Relaxed structures from a DFT study of Al on Rh's site at the top of the slip by 1/6[11-2] on (111) in Rh (Fm-3m)

They can include metastable forms and reference structures, such as a clean host or a free molecule. Learned potentials proposed many of the starting structures, and made any amorphous part.

A guest at one site (AlRh119), relaxed in r2SCAN with the slip held:
120
Lattice="8.0634 -4.6554 0 0 9.3109 0 -0.5913 1.2104 22.0072" pbc="T T T"
Rh 5.377 -1.553 1.066
Rh 1.345 0.776 1.066
Rh 4.031 0.776 1.068
Rh 6.719 0.776 1.067
Rh -0.002 3.105 1.069
Rh 2.688 3.103 1.067
Rh 5.377 3.105 1.069
Rh 1.344 5.432 1.066
Rh 4.031 5.431 1.066
Rh 6.72 5.431 1.066
Rh -0.001 7.759 1.065
Rh 2.688 7.758 1.07
Rh 4.031 -0.777 3.26
Rh 6.717 -0.775 3.268
Rh 0.001 1.553 3.258
Rh 2.688 1.552 3.268
Rh 5.375 1.553 3.26
Rh 1.344 3.879 3.26
Rh 4.033 3.879 3.26
Rh 6.721 3.88 3.267
Rh -0.001 6.207 3.261
Rh 2.688 6.206 3.267
Rh 5.376 6.206 3.261
Rh 1.345 8.534 3.258
Rh 5.382 -0.002 5.448
Rh 2.689 4.663 5.447
Rh -0.009 9.305 5.441
Rh 6.722 -2.333 5.46
Rh 2.689 0.001 5.46
Rh 1.345 2.328 5.46
Rh 4.032 2.327 5.463
Rh 6.717 2.324 5.463
Rh 0.003 4.656 5.46
Rh 5.372 4.655 5.463
Rh 1.342 6.988 5.46
Rh 4.034 6.986 5.46
Rh 1.348 0.779 7.637
Rh 1.348 5.434 7.65
Rh 5.379 -1.551 7.651
Rh 4.023 0.779 7.663
Rh 6.717 0.775 7.657
Rh 0.001 3.105 7.651
Rh 2.685 3.095 7.662
Rh 5.372 3.102 7.661
Rh 4.03 5.428 7.656
Rh 6.725 5.428 7.655
Rh 0 7.764 7.656
Rh 2.689 7.761 7.651
Rh 4.023 -0.788 9.822
Rh 6.714 -0.779 9.835
Rh 0.03 1.562 9.829
Al 2.693 1.554 9.849
Rh 5.354 1.552 9.844
Rh 1.329 3.878 9.819
Rh 4.021 3.861 9.843
Rh 6.725 3.882 9.841
Rh -0.001 6.211 9.837
Rh 2.683 6.204 9.833
Rh 5.379 6.205 9.836
Rh 1.367 8.555 9.831
Rh 4.779 -1.89 12.11
Rh 7.465 -1.89 12.113
Rh 0.756 0.437 12.102
Rh 3.448 0.436 12.093
Rh 6.129 0.434 12.114
Rh 2.102 2.768 12.089
Rh 4.782 2.761 12.121
Rh 7.47 2.763 12.115
Rh 0.754 5.083 12.11
Rh 3.44 5.091 12.112
Rh 6.128 5.087 12.116
Rh 2.095 7.411 12.113
Rh 7.475 -3.444 14.293
Rh 3.438 -1.12 14.302
Rh 6.126 -1.118 14.296
Rh 2.098 1.212 14.278
Rh 4.785 1.211 14.3
Rh 7.471 1.211 14.295
Rh 0.749 3.538 14.303
Rh 3.44 3.537 14.299
Rh 6.13 3.539 14.298
Rh 2.095 5.864 14.295
Rh 4.785 5.865 14.296
Rh 0.756 8.196 14.293
Rh 6.128 -2.67 16.487
Rh 2.095 -0.34 16.488
Rh 4.785 -0.341 16.488
Rh 7.474 -0.343 16.483
Rh 0.754 1.984 16.488
Rh 3.439 1.986 16.485
Rh 6.128 1.987 16.49
Rh 2.097 4.313 16.489
Rh 4.785 4.315 16.489
Rh 7.472 4.314 16.487
Rh 0.752 6.641 16.487
Rh 3.439 6.644 16.483
Rh 4.784 -1.894 18.683
Rh 7.472 -1.893 18.683
Rh 0.753 0.434 18.684
Rh 3.441 0.434 18.683
Rh 6.13 0.433 18.683
Rh 2.097 2.762 18.683
Rh 4.784 2.762 18.682
Rh 7.471 2.762 18.683
Rh 0.752 5.09 18.683
Rh 3.44 5.091 18.682
Rh 6.128 5.089 18.684
Rh 2.096 7.419 18.684
Rh 7.472 -3.445 20.879
Rh 3.441 -1.117 20.88
Rh 6.129 -1.117 20.878
Rh 2.097 1.211 20.878
Rh 4.784 1.211 20.881
Rh 7.471 1.211 20.879
Rh 0.754 3.538 20.878
Rh 3.44 3.537 20.879
Rh 6.128 3.538 20.879
Rh 2.096 5.866 20.878
Rh 4.784 5.866 20.879
Rh 0.753 8.193 20.88

A guest at one site (AlRh119), relaxed in r2SCAN with the slip held:
120
Lattice="8.0634 -4.6554 0 0 9.3109 0 -0.5913 1.2104 22.0072" pbc="T T T"
Rh 5.373 -1.551 1.072
Rh 1.344 0.776 1.071
Rh 4.032 0.777 1.064
Rh 6.72 0.776 1.067
Rh 0 3.103 1.064
Rh 2.688 3.103 1.064
Rh 5.379 3.105 1.073
Rh 1.344 5.429 1.072
Rh 4.032 5.431 1.066
Rh 6.719 5.432 1.063
Rh 0 7.758 1.063
Rh 2.687 7.758 1.064
Rh 4.037 -0.778 3.252
Rh 6.725 -0.778 3.264
Rh 2.686 1.55 3.265
Rh 5.372 1.548 3.264
Rh 0.002 1.551 3.264
Rh 1.345 3.886 3.251
Rh 4.026 3.878 3.265
Rh 6.714 3.876 3.251
Rh -0.001 6.212 3.264
Rh 2.689 6.212 3.264
Rh 5.379 6.204 3.264
Rh 1.344 8.537 3.263
Rh 6.722 -2.329 5.462
Rh 2.681 0.004 5.465
Rh 5.376 -0.004 5.46
Rh 1.344 2.322 5.464
Rh 4.029 2.326 5.463
Rh 6.718 2.329 5.46
Rh 0.003 4.657 5.459
Rh 2.685 4.657 5.459
Rh 5.376 4.653 5.459
Rh 1.345 6.985 5.463
Rh 4.035 6.986 5.461
Rh 0.005 9.312 5.461
Rh 6.72 0.777 7.649
Rh 0.009 3.091 7.65
Rh 5.376 3.104 7.648
Rh 4.031 5.431 7.649
Rh 6.735 5.431 7.648
Rh 0.009 7.773 7.65
Rh 5.374 -1.552 7.651
Al 1.344 0.777 7.664
Rh 4.015 0.775 7.652
Rh 2.678 3.089 7.651
Rh 1.344 5.43 7.65
Rh 2.681 7.773 7.652
Rh 4.028 -0.774 9.832
Rh 6.714 -0.78 9.829
Rh 0.006 1.541 9.826
Rh 2.691 1.554 9.83
Rh 5.379 1.557 9.83
Rh 1.343 3.876 9.831
Rh 4.038 3.879 9.831
Rh 6.721 3.881 9.826
Rh 0.002 6.204 9.831
Rh 2.682 6.205 9.829
Rh 5.375 6.211 9.83
Rh 1.338 8.544 9.828
Rh 4.784 -1.892 12.112
Rh 7.471 -1.889 12.118
Rh 0.758 0.439 12.105
Rh 3.439 0.432 12.116
Rh 6.125 0.437 12.111
Rh 2.094 2.762 12.116
Rh 4.779 2.76 12.115
Rh 7.474 2.763 12.107
Rh 0.753 5.089 12.112
Rh 3.441 5.086 12.112
Rh 6.13 5.091 12.107
Rh 2.101 7.413 12.118
Rh 7.472 -3.446 14.295
Rh 3.441 -1.118 14.301
Rh 6.129 -1.117 14.293
Rh 2.096 1.21 14.296
Rh 4.784 1.211 14.298
Rh 7.471 1.211 14.294
Rh 0.752 3.539 14.3
Rh 3.441 3.538 14.298
Rh 6.129 3.539 14.295
Rh 2.097 5.867 14.294
Rh 4.785 5.865 14.294
Rh 0.751 8.193 14.294
Rh 6.128 -2.669 16.486
Rh 2.097 -0.341 16.488
Rh 4.785 -0.341 16.489
Rh 7.473 -0.341 16.486
Rh 0.753 1.985 16.488
Rh 3.441 1.987 16.487
Rh 6.128 1.986 16.488
Rh 2.096 4.314 16.487
Rh 4.784 4.314 16.489
Rh 7.471 4.314 16.487
Rh 0.752 6.642 16.488
Rh 3.44 6.642 16.487
Rh 4.785 -1.893 18.684
Rh 7.473 -1.893 18.682
Rh 0.752 0.435 18.682
Rh 3.44 0.435 18.685
Rh 6.128 0.434 18.685
Rh 2.096 2.761 18.683
Rh 4.784 2.762 18.685
Rh 7.472 2.762 18.684
Rh 0.753 5.09 18.684
Rh 3.441 5.09 18.685
Rh 6.128 5.09 18.683
Rh 2.097 7.417 18.685
Rh 7.473 -3.445 20.879
Rh 3.441 -1.117 20.879
Rh 6.126 -1.116 20.881
Rh 2.095 1.211 20.879
Rh 4.784 1.21 20.88
Rh 7.473 1.21 20.879
Rh 0.753 3.538 20.879
Rh 3.442 3.538 20.882
Rh 6.128 3.539 20.879
Rh 2.096 5.866 20.879
Rh 4.785 5.865 20.879
Rh 0.752 8.192 20.881

A guest at one site (AlRh119), relaxed in r2SCAN with the slip held:
120
Lattice="8.0634 -4.6554 0 0 9.3109 0 -0.5913 1.2104 22.0072" pbc="T T T"
Rh 5.379 -1.556 1.068
Rh 1.344 0.778 1.067
Rh 4.037 0.773 1.056
Rh 6.726 0.775 1.069
Rh 0.001 3.103 1.067
Rh 2.686 3.102 1.068
Rh 5.372 3.099 1.069
Rh 1.344 5.439 1.055
Rh 4.026 5.43 1.069
Rh 6.714 5.428 1.056
Rh -0.002 7.765 1.069
Rh 2.69 7.765 1.069
Rh 4.034 -0.773 3.265
Rh 6.723 -0.778 3.266
Rh 5.375 1.548 3.265
Rh 0.005 1.554 3.265
Rh 2.682 1.555 3.266
Rh 1.344 3.875 3.264
Rh 4.029 3.877 3.266
Rh 6.717 3.882 3.264
Rh 0.003 6.209 3.265
Rh 2.685 6.208 3.265
Rh 5.376 6.204 3.264
Rh 1.344 8.538 3.267
Rh 6.735 -2.327 5.457
Rh 2.681 0.013 5.457
Rh 5.376 0 5.458
Al 1.341 2.326 5.454
Rh 4.017 2.328 5.458
Rh 6.72 2.329 5.458
Rh 0.008 4.642 5.455
Rh 2.68 4.642 5.457
Rh 5.375 4.655 5.457
Rh 1.344 6.984 5.458
Rh 4.032 6.983 5.458
Rh 0.008 9.324 5.457
Rh 5.376 -1.548 7.646
Rh 1.344 0.783 7.646
Rh 4.028 0.778 7.645
Rh 6.718 0.773 7.647
Rh 0.007 3.099 7.645
Rh 2.681 3.1 7.643
Rh 5.375 3.107 7.646
Rh 1.344 5.428 7.644
Rh 4.033 5.428 7.646
Rh 6.723 5.433 7.644
Rh 0.003 7.758 7.647
Rh 2.685 7.758 7.647
Rh 4.028 -0.775 9.83
Rh 6.72 -0.77 9.845
Rh -0.005 1.55 9.835
Rh 2.687 1.553 9.832
Rh 5.373 1.557 9.832
Rh 1.343 3.877 9.832
Rh 4.032 3.88 9.844
Rh 6.722 3.88 9.83
Rh -0.002 6.204 9.83
Rh 2.691 6.202 9.831
Rh 5.377 6.209 9.83
Rh 1.35 8.532 9.845
Rh 4.786 -1.894 12.112
Rh 7.473 -1.893 12.117
Rh 0.754 0.435 12.117
Rh 3.441 0.434 12.115
Rh 6.127 0.432 12.108
Rh 2.096 2.762 12.111
Rh 4.785 2.762 12.116
Rh 7.471 2.763 12.112
Rh 0.754 5.091 12.115
Rh 3.44 5.091 12.116
Rh 6.129 5.091 12.111
Rh 2.093 7.418 12.108
Rh 7.471 -3.445 14.297
Rh 3.439 -1.118 14.294
Rh 6.128 -1.117 14.297
Rh 2.097 1.21 14.297
Rh 4.785 1.211 14.297
Rh 7.471 1.21 14.293
Rh 0.754 3.538 14.297
Rh 3.441 3.538 14.297
Rh 6.128 3.538 14.297
Rh 2.097 5.866 14.296
Rh 4.784 5.866 14.298
Rh 0.753 8.194 14.298
Rh 6.128 -2.669 16.489
Rh 2.097 -0.341 16.489
Rh 4.785 -0.341 16.489
Rh 7.473 -0.341 16.487
Rh 0.753 1.987 16.487
Rh 3.44 1.987 16.49
Rh 6.129 1.986 16.488
Rh 2.096 4.313 16.488
Rh 4.784 4.314 16.49
Rh 7.472 4.314 16.49
Rh 0.753 6.642 16.488
Rh 3.44 6.642 16.489
Rh 4.784 -1.894 18.684
Rh 7.472 -1.893 18.684
Rh 0.753 0.433 18.686
Rh 3.441 0.435 18.685
Rh 6.127 0.436 18.685
Rh 2.096 2.763 18.684
Rh 4.785 2.762 18.684
Rh 7.472 2.762 18.684
Rh 0.753 5.09 18.685
Rh 3.442 5.091 18.687
Rh 6.128 5.09 18.684
Rh 2.096 7.418 18.683
Rh 7.472 -3.446 20.875
Rh 3.44 -1.118 20.879
Rh 6.129 -1.117 20.876
Rh 2.096 1.21 20.876
Rh 4.782 1.212 20.885
Rh 7.472 1.21 20.876
Rh 0.753 3.538 20.883
Rh 3.44 3.539 20.876
Rh 6.128 3.538 20.879
Rh 2.097 5.865 20.876
Rh 4.786 5.867 20.885
Rh 0.753 8.192 20.885

A guest at one site (AlRh119), relaxed in r2SCAN with the slip held:
120
Lattice="8.0634 -4.6554 0 0 9.3109 0 -0.5913 1.2104 22.0072" pbc="T T T"
Rh 5.379 -1.549 1.069
Rh 1.349 0.778 1.071
Rh 4.026 0.778 1.071
Rh 6.719 0.772 1.07
Rh 0.004 3.101 1.071
Rh 2.688 3.099 1.07
Rh 5.372 3.101 1.072
Rh 1.347 5.433 1.069
Rh 4.028 5.432 1.069
Rh 6.719 5.428 1.069
Rh -0.003 7.762 1.069
Rh 2.688 7.763 1.071
Rh 4.024 -0.762 3.263
Rh 6.719 -0.776 3.262
Rh 0.014 1.552 3.26
Al 2.688 1.553 3.261
Rh 5.362 1.552 3.263
Rh 1.351 3.866 3.261
Rh 4.025 3.866 3.262
Rh 6.72 3.879 3.262
Rh 0.001 6.207 3.262
Rh 2.687 6.207 3.261
Rh 5.375 6.207 3.262
Rh 1.351 8.548 3.261
Rh 6.721 -2.324 5.455
Rh 2.688 0.004 5.454
Rh 5.372 0.002 5.454
Rh 1.35 2.325 5.453
Rh 4.025 2.324 5.454
Rh 6.719 2.331 5.456
Rh -0.003 4.653 5.454
Rh 2.688 4.652 5.452
Rh 5.378 4.653 5.455
Rh 1.347 6.984 5.455
Rh 4.029 6.982 5.455
Rh 0.003 9.313 5.453
Rh 5.37 -1.551 7.647
Rh 1.347 0.778 7.648
Rh 4.029 0.776 7.647
Rh 6.715 0.78 7.647
Rh 2.687 3.101 7.647
Rh 1.342 5.426 7.646
Rh 4.033 5.425 7.647
Rh 6.724 5.436 7.647
Rh 0.006 7.76 7.647
Rh -0.007 3.106 7.66
Rh 5.384 3.108 7.66
Rh 2.687 7.751 7.661
Rh 4.034 -0.775 9.836
Rh 6.723 -0.777 9.828
Rh 0 1.55 9.836
Rh 2.688 1.552 9.829
Rh 5.374 1.551 9.836
Rh 1.346 3.881 9.835
Rh 4.03 3.879 9.836
Rh 6.716 3.879 9.827
Rh 0 6.207 9.834
Rh 2.688 6.21 9.828
Rh 5.376 6.207 9.834
Rh 1.342 8.536 9.837
Rh 4.784 -1.894 12.114
Rh 7.472 -1.893 12.113
Rh 0.752 0.435 12.115
Rh 3.44 0.435 12.113
Rh 6.129 0.433 12.113
Rh 2.097 2.761 12.112
Rh 4.785 2.763 12.113
Rh 7.472 2.762 12.112
Rh 0.752 5.09 12.113
Rh 3.44 5.091 12.111
Rh 6.129 5.089 12.113
Rh 2.096 7.418 12.115
Rh 7.472 -3.445 14.297
Rh 3.44 -1.118 14.298
Rh 6.129 -1.117 14.297
Rh 2.096 1.211 14.296
Rh 4.784 1.211 14.298
Rh 7.471 1.21 14.298
Rh 0.754 3.538 14.295
Rh 3.439 3.538 14.295
Rh 6.128 3.538 14.298
Rh 2.097 5.865 14.296
Rh 4.785 5.866 14.298
Rh 0.753 8.193 14.298
Rh 6.129 -2.669 16.489
Rh 2.096 -0.343 16.49
Rh 4.785 -0.341 16.489
Rh 7.47 -0.341 16.49
Rh 0.753 1.986 16.488
Rh 3.439 1.987 16.488
Rh 6.128 1.986 16.489
Rh 2.097 4.314 16.488
Rh 4.785 4.314 16.491
Rh 7.472 4.314 16.488
Rh 0.753 6.642 16.488
Rh 3.44 6.642 16.488
Rh 4.784 -1.893 18.684
Rh 7.472 -1.892 18.681
Rh 0.753 0.433 18.681
Rh 3.439 0.434 18.681
Rh 6.127 0.436 18.69
Rh 2.097 2.763 18.687
Rh 4.784 2.763 18.681
Rh 7.472 2.762 18.684
Rh 0.752 5.089 18.681
Rh 3.441 5.09 18.681
Rh 6.13 5.091 18.689
Rh 2.097 7.416 18.689
Rh 7.466 -3.449 20.868
Rh 3.442 -1.112 20.882
Rh 6.132 -1.122 20.881
Rh 2.097 1.213 20.88
Rh 4.79 1.208 20.868
Rh 7.478 1.209 20.881
Rh 0.754 3.537 20.881
Rh 3.439 3.537 20.881
Rh 6.125 3.534 20.881
Rh 2.097 5.873 20.868
Rh 4.778 5.864 20.881
Rh 0.751 8.199 20.881

A guest at one site (AlRh119), relaxed in r2SCAN with the slip held:
120
Lattice="8.0634 -4.6554 0 0 9.3109 0 -0.5913 1.2104 22.0072" pbc="T T T"
Rh 5.376 -1.551 1.067
Al 1.344 0.775 1.067
Rh 4.017 0.776 1.067
Rh 6.72 0.776 1.066
Rh 0.007 3.091 1.066
Rh 2.68 3.09 1.066
Rh 5.376 3.104 1.067
Rh 1.344 5.432 1.066
Rh 4.031 5.431 1.066
Rh 6.734 5.431 1.066
Rh 0.007 7.773 1.067
Rh 2.681 7.772 1.068
Rh 4.027 -0.774 3.258
Rh 6.716 -0.778 3.259
Rh 0.006 1.549 3.258
Rh 2.684 1.55 3.258
Rh 5.376 1.555 3.259
Rh 1.343 3.876 3.257
Rh 4.034 3.877 3.259
Rh 6.723 3.882 3.258
Rh 0.003 6.207 3.259
Rh 2.685 6.205 3.259
Rh 5.376 6.211 3.258
Rh 1.344 8.54 3.258
Rh 6.714 -2.325 5.468
Rh 2.687 0.001 5.456
Rh 5.372 0.004 5.456
Rh 1.344 2.326 5.457
Rh 4.037 2.331 5.469
Rh 6.725 2.329 5.456
Rh 2.69 4.65 5.456
Rh -0.002 4.65 5.455
Rh 5.379 4.66 5.455
Rh 1.344 6.976 5.468
Rh 4.026 6.985 5.456
Rh 0.002 9.312 5.457
Rh 5.377 -1.553 7.644
Rh 1.344 0.776 7.645
Rh 5.373 3.102 7.644
Rh 1.344 5.433 7.644
Rh 4.031 5.431 7.65
Rh 4.032 0.775 7.653
Rh 6.72 0.776 7.65
Rh 0.001 3.105 7.651
Rh 2.688 3.105 7.653
Rh 6.719 5.43 7.652
Rh -0.001 7.759 7.652
Rh 2.688 7.76 7.652
Rh 4.032 -0.778 9.832
Rh 6.72 -0.776 9.833
Rh 0.002 1.552 9.831
Rh 2.687 1.551 9.832
Rh 5.375 1.552 9.834
Rh 1.342 3.88 9.83
Rh 4.032 3.879 9.834
Rh 6.719 3.88 9.831
Rh 0.001 6.207 9.834
Rh 2.688 6.208 9.834
Rh 5.376 6.208 9.833
Rh 1.344 8.536 9.832
Rh 4.785 -1.893 12.113
Rh 7.473 -1.894 12.112
Rh 0.752 0.435 12.111
Rh 3.44 0.436 12.115
Rh 6.129 0.434 12.113
Rh 2.097 2.761 12.113
Rh 4.784 2.762 12.114
Rh 7.472 2.762 12.113
Rh 0.752 5.089 12.113
Rh 3.44 5.09 12.113
Rh 6.128 5.09 12.113
Rh 2.097 7.418 12.114
Rh 7.472 -3.445 14.296
Rh 3.44 -1.117 14.297
Rh 6.126 -1.116 14.298
Rh 2.096 1.211 14.297
Rh 4.784 1.21 14.297
Rh 7.472 1.21 14.297
Rh 0.753 3.537 14.296
Rh 3.443 3.54 14.3
Rh 6.128 3.538 14.296
Rh 2.096 5.866 14.296
Rh 4.784 5.866 14.297
Rh 0.753 8.191 14.298
Rh 6.129 -2.668 16.485
Rh 2.095 -0.342 16.485
Rh 4.783 -0.34 16.494
Rh 7.472 -0.342 16.485
Rh 0.752 1.986 16.492
Rh 3.44 1.987 16.486
Rh 6.128 1.986 16.488
Rh 2.097 4.314 16.486
Rh 4.786 4.315 16.494
Rh 7.473 4.313 16.485
Rh 0.753 6.64 16.493
Rh 3.44 6.642 16.488
Rh 4.788 -1.898 18.686
Rh 7.473 -1.894 18.685
Rh 0.753 0.437 18.685
Rh 3.446 0.431 18.673
Rh 6.134 0.433 18.687
Rh 2.095 2.76 18.685
Rh 4.781 2.758 18.686
Rh 7.47 2.768 18.686
Rh 0.753 5.098 18.673
Rh 3.435 5.089 18.686
Rh 6.122 5.086 18.673
Rh 2.098 7.423 18.687
Rh 7.478 -3.442 20.883
Rh 3.443 -1.115 20.882
Rh 6.132 -1.12 20.884
Rh 2.091 1.215 20.883
Rh 4.784 1.207 20.883
Rh 7.475 1.212 20.881
Rh 0.753 3.533 20.883
Rh 3.437 3.536 20.884
Rh 6.126 3.541 20.881
Rh 2.093 5.866 20.882
Rh 4.784 5.862 20.882
Rh 0.753 8.197 20.884
